Relaxed structures from a DFT study of O on C's site next to interstitial O in SiC (P63mc); 4H polytype

They can include metastable forms, forms that only their symmetry keeps from distorting, and reference structures, such as a clean host or a free molecule. Many lattices were held, and may come from another functional. Learned potentials proposed many of the starting structures, and made any amorphous part.

A supercell with the defect (47 C, 2 O and 48 Si atoms), relaxed in r2SCAN:
97
Lattice="9.2337 5.3311 0 -9.2337 5.3311 0 0 5.3311 10.0772" pbc="T T T"
Si -1.537 2.65 0.025
Si -3.073 5.328 0.008
Si 0.016 5.335 0.021
Si 6.154 5.325 0.002
O 2.286 2.264 1.285
C -1.656 2.656 1.9
C -6.104 5.243 1.885
C -3.076 5.329 1.897
C 3.019 5.261 1.895
C 6.135 5.326 1.894
C -0.051 5.43 1.899
C -4.506 7.994 1.887
C -1.518 8.045 1.888
C 1.532 8.015 1.891
C 4.584 7.954 1.886
C 0.027 10.744 1.898
Si -5.971 7.007 2.427
O 0.77 3.099 2.524
Si -4.595 4.391 2.521
Si -1.551 4.444 2.528
Si 4.608 4.418 2.528
Si -3.018 7.113 2.526
Si 3.048 7.091 2.52
Si 6.093 7.088 2.524
Si -0.015 7.169 2.524
Si -1.541 9.804 2.527
Si 1.551 9.794 2.529
Si 1.413 4.579 2.644
Si -0.191 1.808 2.652
C -6.182 7.128 4.323
C -1.54 4.434 4.422
C -3.074 7.106 4.42
C -0.013 7.127 4.421
C 3.071 7.114 4.414
C 6.135 7.102 4.418
C -4.622 9.776 4.417
C -1.549 9.773 4.424
C 1.528 9.779 4.42
C 4.617 9.773 4.411
C 1.542 4.513 4.495
C -0.061 12.393 4.504
Si -3.079 5.33 5.04
Si -7.724 8.012 5.003
Si -4.627 7.999 5.017
Si 1.531 8.003 5.039
Si 4.612 7.999 5.034
Si -3.087 10.663 5.046
Si 3.068 10.68 5.003
Si -0.022 5.353 5.061
Si 3.092 5.351 5.063
Si -1.546 8.003 5.054
Si 7.664 7.992 5.075
Si -0.017 10.637 5.084
C -0.021 5.332 6.927
C -4.618 7.99 6.911
C -1.535 7.999 6.948
C 1.547 7.992 6.925
C 4.629 7.995 6.91
C -6.134 10.659 6.929
C -3.077 10.661 6.934
C 3.077 10.686 6.886
C 6.154 10.662 6.928
C 1.539 13.327 6.906
C 0 10.64 6.966
C -1.547 13.325 6.951
Si 1.54 6.19 7.514
Si -6.154 8.878 7.545
Si 3.104 8.907 7.498
Si 4.614 11.551 7.55
Si -1.547 6.222 7.569
Si -3.081 8.886 7.561
Si 0.011 8.871 7.593
Si 6.157 8.889 7.562
Si -1.541 11.545 7.574
Si -4.612 11.556 7.564
Si 1.539 11.555 7.552
Si 0 14.218 7.556
C 1.546 6.158 9.367
C -6.144 8.867 9.437
C 3.137 8.916 9.353
C 6.175 8.887 9.448
C -1.543 6.218 9.46
C 0.054 8.85 9.528
C -3.07 8.882 9.458
C -1.532 11.544 9.465
C 4.614 11.542 9.453
C -4.61 11.552 9.457
C 1.542 11.554 9.45
C 0.01 14.223 9.457
Si 1.673 7.924 9.901
Si 0.009 5.349 10.067
Si -6.143 10.636 10.059
Si 3.067 10.647 10.063
Si -4.59 13.334 10.064
Si -1.524 13.332 10.075
Si 1.546 13.331 10.075
Si 4.62 13.313 10.072

A supercell with the defect (47 C, 2 O and 48 Si atoms), relaxed in HSE06:
97
Lattice="9.2337 5.3311 0 -9.2337 5.3311 0 0 5.3311 10.0772" pbc="T T T"
Si -1.537 2.65 0.024
Si -3.073 5.328 0.008
Si 0.016 5.334 0.02
Si 6.154 5.325 0.001
O 2.288 2.264 1.283
C -1.655 2.656 1.9
C -6.105 5.243 1.885
C -3.076 5.328 1.897
C 3.019 5.261 1.895
C 6.136 5.326 1.894
C -0.051 5.429 1.899
C -4.506 7.995 1.887
C -1.518 8.045 1.888
C 1.532 8.014 1.892
C 4.584 7.954 1.886
C 0.026 10.744 1.899
Si -5.971 7.007 2.426
O 0.772 3.098 2.528
Si -4.595 4.391 2.521
Si -1.55 4.443 2.528
Si 4.608 4.419 2.528
Si -3.018 7.113 2.526
Si 3.047 7.09 2.52
Si 6.093 7.088 2.525
Si -0.015 7.169 2.525
Si -1.54 9.805 2.527
Si 1.55 9.793 2.529
Si 1.412 4.579 2.645
Si -0.192 1.809 2.653
C -6.182 7.128 4.322
C -1.54 4.434 4.423
C -3.074 7.106 4.42
C -0.013 7.127 4.421
C 3.071 7.114 4.414
C 6.135 7.102 4.418
C -4.622 9.776 4.417
C -1.549 9.772 4.424
C 1.528 9.778 4.42
C 4.617 9.773 4.411
C 1.542 4.514 4.496
C -0.062 12.393 4.505
Si -3.079 5.329 5.04
Si -7.725 8.013 5.002
Si -4.628 7.999 5.016
Si 1.531 8.003 5.038
Si 4.612 7.999 5.033
Si -3.087 10.663 5.046
Si 3.068 10.681 5.002
Si -0.023 5.353 5.061
Si 3.092 5.351 5.063
Si -1.546 8.003 5.054
Si 7.664 7.992 5.076
Si -0.017 10.636 5.085
C -0.022 5.332 6.927
C -4.618 7.991 6.911
C -1.535 7.999 6.948
C 1.547 7.992 6.926
C 4.629 7.995 6.91
C -6.134 10.659 6.93
C -3.077 10.661 6.934
C 3.077 10.686 6.886
C 6.154 10.663 6.928
C 1.539 13.327 6.906
C 0 10.64 6.967
C -1.547 13.325 6.951
Si 1.54 6.19 7.513
Si -6.154 8.878 7.545
Si 3.104 8.908 7.497
Si 4.614 11.551 7.55
Si -1.547 6.222 7.569
Si -3.081 8.886 7.561
Si 0.011 8.871 7.594
Si 6.157 8.89 7.562
Si -1.541 11.546 7.574
Si -4.612 11.556 7.564
Si 1.539 11.555 7.552
Si 0 14.218 7.556
C 1.546 6.157 9.367
C -6.144 8.868 9.438
C 3.138 8.917 9.352
C 6.175 8.887 9.448
C -1.543 6.218 9.46
C 0.055 8.85 9.528
C -3.07 8.883 9.458
C -1.532 11.543 9.465
C 4.614 11.542 9.453
C -4.61 11.552 9.457
C 1.542 11.555 9.45
C 0.01 14.223 9.457
Si 1.674 7.924 9.899
Si 0.008 5.349 10.067
Si -6.144 10.638 10.059
Si 3.068 10.648 10.062
Si -4.591 13.334 10.064
Si -1.525 13.332 10.075
Si 1.546 13.331 10.074
Si 4.62 13.313 10.072

A supercell with the defect (47 C, 2 O and 48 Si atoms), relaxed in PBEsol:
97
Lattice="9.2337 5.3311 0 -9.2337 5.3311 0 0 5.3311 10.0772" pbc="T T T"
Si -1.539 2.65 0.022
Si -3.074 5.329 0.009
Si 0.015 5.336 0.018
Si 6.153 5.325 0.001
O 2.289 2.272 1.285
C -1.656 2.654 1.897
C -6.106 5.242 1.886
C -3.074 5.327 1.898
C 3.024 5.263 1.893
C 6.136 5.325 1.894
C -0.05 5.43 1.896
C -4.504 7.995 1.889
C -1.518 8.045 1.887
C 1.533 8.014 1.891
C 4.583 7.954 1.885
C 0.027 10.738 1.896
Si -5.968 7.006 2.437
O 0.769 3.098 2.535
Si -4.592 4.389 2.522
Si -1.543 4.439 2.527
Si 4.61 4.419 2.529
Si -3.014 7.111 2.527
Si 3.048 7.09 2.52
Si 6.092 7.086 2.525
Si -0.014 7.17 2.525
Si -1.54 9.804 2.527
Si 1.55 9.791 2.53
Si 1.422 4.586 2.642
Si -0.195 1.796 2.651
C -6.182 7.129 4.325
C -1.538 4.432 4.421
C -3.074 7.105 4.421
C -0.013 7.126 4.42
C 3.072 7.115 4.414
C 6.136 7.102 4.417
C -4.621 9.776 4.417
C -1.549 9.772 4.424
C 1.528 9.777 4.42
C 4.618 9.774 4.412
C 1.545 4.515 4.496
C -0.062 12.389 4.506
Si -3.078 5.328 5.04
Si -7.726 8.013 4.998
Si -4.628 7.999 5.018
Si 1.531 8.002 5.039
Si 4.612 7.999 5.033
Si -3.086 10.663 5.047
Si 3.069 10.682 5.002
Si -0.023 5.353 5.059
Si 3.095 5.352 5.064
Si -1.546 8.003 5.055
Si 7.663 7.992 5.075
Si -0.017 10.632 5.087
C -0.023 5.332 6.926
C -4.618 7.991 6.911
C -1.536 7.999 6.948
C 1.546 7.992 6.927
C 4.629 7.994 6.91
C -6.133 10.659 6.931
C -3.078 10.662 6.934
C 3.077 10.687 6.885
C 6.154 10.662 6.928
C 1.538 13.328 6.903
C 0 10.639 6.969
C -1.547 13.325 6.951
Si 1.539 6.189 7.511
Si -6.155 8.878 7.545
Si 3.104 8.909 7.495
Si -1.548 6.221 7.569
Si -3.082 8.886 7.561
Si 0.01 8.87 7.595
Si 6.156 8.89 7.563
Si -1.542 11.546 7.574
Si -4.612 11.557 7.566
Si 1.539 11.557 7.551
Si 4.614 11.551 7.55
Si 0 14.218 7.555
C 1.543 6.157 9.368
C -6.145 8.869 9.438
C 3.137 8.92 9.351
C 6.172 8.886 9.449
C 1.541 11.556 9.449
C -1.544 6.218 9.46
C -3.071 8.884 9.458
C 0.05 8.852 9.527
C -1.533 11.544 9.465
C 4.614 11.543 9.452
C -4.611 11.553 9.459
C 0.009 14.223 9.456
Si 1.665 7.929 9.893
Si 0.007 5.347 10.066
Si 4.638 8.003 10.067
Si -6.146 10.641 10.061
Si 3.068 10.65 10.062
Si -1.526 13.332 10.074
Si 1.546 13.332 10.074
Si 4.62 13.315 10.072

A supercell with the defect (47 C, 2 O and 48 Si atoms), relaxed in RPBE:
97
Lattice="9.2337 5.3311 0 -9.2337 5.3311 0 0 5.3311 10.0772" pbc="T T T"
Si -1.539 2.65 0.022
Si -3.073 5.329 0.009
Si 0.015 5.336 0.017
Si 6.153 5.325 0.001
O 2.288 2.271 1.284
C -1.658 2.654 1.896
C -6.105 5.241 1.887
C -3.074 5.327 1.898
C 3.023 5.263 1.893
C 6.136 5.325 1.894
C -0.051 5.431 1.895
C -4.503 7.996 1.89
C -1.518 8.045 1.887
C 1.533 8.014 1.891
C 4.582 7.954 1.885
C 0.027 10.738 1.897
Si -5.966 7.005 2.437
O 0.767 3.099 2.538
Si -4.592 4.389 2.522
Si -1.544 4.439 2.527
Si 4.61 4.419 2.529
Si -3.014 7.111 2.527
Si 3.048 7.09 2.519
Si 6.091 7.086 2.525
Si -0.014 7.171 2.525
Si -1.54 9.804 2.527
Si 1.55 9.791 2.53
Si 1.42 4.589 2.644
Si -0.199 1.795 2.653
C -6.183 7.129 4.325
C -1.538 4.432 4.421
C -3.074 7.105 4.421
C -0.013 7.127 4.42
C 3.072 7.115 4.413
C 6.136 7.102 4.417
C -4.621 9.776 4.417
C -1.55 9.771 4.424
C 1.528 9.778 4.42
C 4.618 9.774 4.411
C 1.546 4.516 4.498
C -0.062 12.388 4.508
Si -3.077 5.329 5.04
Si -7.726 8.013 4.998
Si -4.628 7.999 5.017
Si 1.531 8.002 5.039
Si 4.612 8 5.033
Si -3.086 10.663 5.047
Si 3.068 10.682 5.002
Si -0.023 5.353 5.059
Si 3.096 5.353 5.065
Si -1.546 8.003 5.055
Si 7.663 7.991 5.076
Si -0.017 10.632 5.088
C -0.023 5.331 6.926
C -4.618 7.991 6.911
C -1.536 7.999 6.948
C 1.546 7.992 6.927
C 4.629 7.995 6.909
C -6.132 10.659 6.932
C -3.077 10.662 6.934
C 3.077 10.688 6.884
C 6.154 10.662 6.928
C 1.538 13.328 6.904
C 0 10.639 6.97
C -1.547 13.325 6.952
Si 1.539 6.189 7.511
Si -6.155 8.878 7.545
Si 3.104 8.909 7.494
Si -1.548 6.221 7.569
Si -3.082 8.886 7.561
Si 0.009 8.87 7.595
Si 6.156 8.89 7.563
Si -1.541 11.546 7.575
Si -4.611 11.557 7.566
Si 1.539 11.557 7.551
Si 4.614 11.551 7.55
Si 0 14.218 7.556
C 3.138 8.921 9.35
C 1.543 6.156 9.366
C -6.145 8.869 9.437
C 6.173 8.886 9.448
C 1.542 11.556 9.449
C -1.544 6.218 9.46
C -3.071 8.884 9.457
C 0.05 8.851 9.527
C -1.533 11.544 9.465
C 4.614 11.543 9.452
C -4.611 11.553 9.459
C 0.009 14.223 9.456
Si 1.666 7.928 9.888
Si 0.006 5.347 10.066
Si 4.639 8.003 10.067
Si -6.145 10.64 10.061
Si 3.068 10.65 10.062
Si -1.526 13.332 10.074
Si 1.546 13.331 10.074
Si 4.62 13.315 10.071
